Relaxed point defects in MgNiPt2 (P4/mmm)

Each is one defect in a periodic cell, named by the atoms that it adds and removes. Nearby atoms may have rearranged, and its site needn't be the most stable one. Unless it was free, the lattice is the bulk crystal's, which may come from another functional.

One Mg vacancy (Mg15Ni16Pt32, net moment 18.9 μB), relaxed in r2SCAN:
63
Lattice="0 -7.8757 7.2872 -7.8757 0 7.2872 -15.7515 -15.7515 14.5743" pbc="T T T"
Mg -3.938 -3.938 3.644
Mg 0 -3.938 3.644
Mg -3.938 0 3.644
Pt -3.935 -5.909 5.467
Pt -5.909 -3.935 5.467
Pt -1.967 -3.941 5.467
Pt -3.941 -1.967 5.467
Mg -7.876 -7.876 7.287
Mg -3.941 -7.876 7.287
Ni -5.908 -5.908 7.287
Ni -1.942 -5.934 7.287
Mg -7.876 -3.941 7.287
Mg -3.938 -3.938 7.287
Ni -5.934 -1.942 7.287
Pt -7.876 -9.844 9.108
Pt -3.935 -9.842 9.108
Pt -9.844 -7.876 9.108
Pt -5.907 -7.876 9.108
Pt -1.928 -7.876 9.058
Pt -7.876 -5.907 9.108
Pt -3.935 -5.909 9.108
Pt -9.842 -3.935 9.108
Pt -5.909 -3.935 9.108
Pt -7.876 -1.928 9.058
Mg -11.814 -11.814 10.931
Mg -7.876 -11.814 10.931
Ni -9.838 -9.838 10.942
Ni -5.914 -9.838 10.942
Mg -11.814 -7.876 10.931
Mg -7.876 -7.876 10.934
Ni -9.838 -5.914 10.942
Ni -5.914 -5.914 10.942
Pt -11.817 -13.785 12.754
Pt -7.876 -13.783 12.753
Pt -13.785 -11.817 12.754
Pt -9.842 -11.811 12.754
Pt -11.811 -9.842 12.754
Pt -7.876 -9.803 12.803
Pt -13.783 -7.876 12.753
Pt -9.803 -7.876 12.803
Mg -11.81 -15.751 14.574
Ni -13.809 -13.809 14.574
Ni -9.844 -13.783 14.574
Mg -15.751 -11.81 14.574
Mg -11.814 -11.814 14.574
Ni -13.783 -9.844 14.574
Ni -9.818 -9.818 14.574
Pt -13.824 -15.751 16.345
Pt -15.751 -13.824 16.345
Pt -11.817 -17.718 16.395
Pt -11.817 -13.785 16.395
Pt -17.718 -11.817 16.395
Pt -13.785 -11.817 16.395
Ni -17.713 -17.713 18.206
Ni -13.79 -17.713 18.206
Mg -15.751 -15.751 18.215
Ni -17.713 -13.79 18.206
Ni -13.79 -13.79 18.206
Pt -15.751 -17.72 20.04
Pt -17.72 -15.751 20.04
Pt -15.751 -21.7 20.091
Pt -21.7 -15.751 20.091
Ni -17.72 -17.72 21.861
